Relaxed structures from a DFT study of Ti(NMe2)4 adsorbed on hydroxylated anatase TiO2(001), with 4.7 terminal OH per nm²

They can include metastable forms and reference structures, such as a clean host or a free molecule. Learned potentials proposed many of the starting structures, and made any amorphous part.

A slab (C8H36N4O78Ti37), relaxed in r2SCAN+rVV10 with the first 63 atoms held:
163
Lattice="11.3252 0 0 0 11.3252 0 0 0 36" pbc="T T F"
H 8.209 0.358 5
H 1.219 0.565 5.51
H 5.074 3.08 5.616
O 7.602 0.597 5.709
H 11.316 2.146 5.725
O 0.296 0.587 5.818
O 3.492 0.589 5.821
H 3.692 1.567 5.768
H 7.426 2.144 5.76
O 11.254 3.138 5.788
O 4.137 3.077 5.883
O 7.269 3.125 5.881
O 0.017 5.879 6.621
O 3.733 5.895 6.627
O 7.56 5.909 6.598
O 11.28 9.149 6.622
O 3.805 9.166 6.598
O 7.571 9.197 6.658
Ti 11.31 4.165 7.205
Ti 3.755 10.856 7.22
Ti 7.536 10.867 7.233
Ti 3.772 4.221 7.28
Ti 7.527 4.213 7.252
Ti 11.322 10.812 7.269
Ti -0.001 7.499 7.414
Ti 3.772 7.538 7.405
Ti 7.549 7.511 7.417
O 9.453 11.131 7.65
O 5.666 11.151 7.643
O 1.909 3.917 7.657
O 9.411 4.004 7.693
O 5.644 4.198 7.778
O 5.663 7.532 7.775
O 9.434 7.519 7.785
O 1.884 7.566 7.78
O 1.871 10.9 7.752
O 3.765 3.738 9.233
O 7.541 3.722 9.218
O 11.323 3.737 9.187
O 7.551 11.246 9.197
O 11.315 11.25 9.237
O 3.781 11.277 9.204
O 3.774 7.502 9.328
O 7.546 7.479 9.333
O 11.324 7.494 9.337
Ti 1.874 3.714 9.639
Ti 9.431 3.734 9.633
Ti 5.655 11.305 9.639
Ti 9.438 11.298 9.65
Ti 5.659 3.75 9.663
Ti 1.887 7.501 9.727
Ti 5.658 7.518 9.728
Ti 9.437 7.51 9.728
Ti 1.89 11.271 9.658
O 1.877 1.839 10.058
O 5.665 1.846 10.059
O 9.434 1.844 10.06
O 1.883 5.615 10.093
O 5.657 5.631 10.125
O 9.435 5.617 10.103
O 1.894 9.389 10.119
O 5.66 9.404 10.093
O 9.427 9.398 10.096
O 5.656 11.287 11.595
O 9.437 11.293 11.634
O 1.852 3.717 11.667
O 5.667 3.717 11.695
O 9.45 3.722 11.682
O 1.925 7.507 11.688
O 5.638 7.52 11.701
O 9.425 7.512 11.679
O 1.877 11.297 11.652
Ti 1.897 9.412 12.039
Ti 5.657 9.41 12.03
Ti 9.433 9.411 12.026
Ti 5.66 1.834 12.061
Ti 1.871 1.867 12.087
Ti 9.424 1.866 12.083
Ti 1.923 5.61 12.129
Ti 5.636 5.596 12.148
Ti 9.435 5.607 12.123
O 0.002 9.366 12.42
O 3.776 9.445 12.435
O 7.546 9.402 12.423
O 3.751 1.837 12.519
O 7.551 1.814 12.488
O 11.311 1.783 12.538
O 0.009 5.613 12.548
O 3.776 5.546 12.562
O 7.544 5.596 12.569
O 5.671 1.396 13.946
O 9.449 5.964 14.035
O 9.442 9.443 13.973
O 1.883 9.488 13.988
O 5.664 9.523 13.984
O 9.403 1.703 14.08
O 1.864 1.771 14.113
O 5.651 5.885 14.102
O 1.902 5.965 14.054
Ti -0.001 9.428 14.332
Ti 7.548 9.427 14.344
Ti 3.777 9.508 14.358
Ti -0.001 1.449 14.49
Ti 7.529 1.387 14.454
Ti 3.789 1.494 14.469
Ti 0.003 6.125 14.488
Ti 7.553 6.093 14.527
Ti 3.772 6.12 14.634
O 7.541 7.811 15.134
O 3.784 7.877 15.137
O 11.304 11.11 15.099
O 0.028 7.824 15.165
O 3.721 11.147 15.178
O 7.61 11.069 15.159
O 4.176 2.733 15.686
O 7.159 2.542 15.845
H 3.958 3.679 15.93
O 0.056 5.08 15.918
O 11.134 2.531 16
H 6.196 2.623 16.01
H 7.542 4.08 15.989
H 11.313 4.083 15.958
O 7.657 5.068 15.957
O 3.676 5.279 16.155
H 10.29 2.428 16.457
H 1.612 6.301 16.901
H 5.267 7.328 16.894
H 2.305 2.09 17.226
H 3.105 8.139 17.321
H 1.631 3.696 17.432
H 6.896 6.929 17.431
H 1.405 8.589 17.548
C 5.873 7.11 17.773
C 2.185 2.905 17.949
N 1.848 6.535 17.864
C 2.219 7.961 17.926
H 4.494 1.581 18.251
Ti 3.609 5.269 18.32
H 11.114 6.838 18.262
N 3.459 3.393 18.414
H 5.89 8.01 18.411
N 5.365 5.967 18.498
H 0.4 5.226 18.668
C 0.641 6.288 18.672
H 1.554 2.533 18.772
C 4.3 2.377 18.984
H 2.421 8.228 18.962
H 7.213 5.196 19.127
H 5.259 2.797 19.289
C 6.273 5.572 19.552
H 0.833 6.605 19.694
H 3.832 1.91 19.865
H 5.831 4.794 20.174
N 3.221 5.53 20.223
H 6.523 6.424 20.203
H 4.187 7.392 20.33
H 2.206 3.727 20.567
C 3.563 6.738 20.94
C 2.466 4.65 21.083
H 2.669 7.308 21.25
H 1.53 5.114 21.439
H 4.115 6.508 21.865
H 3.041 4.387 21.985
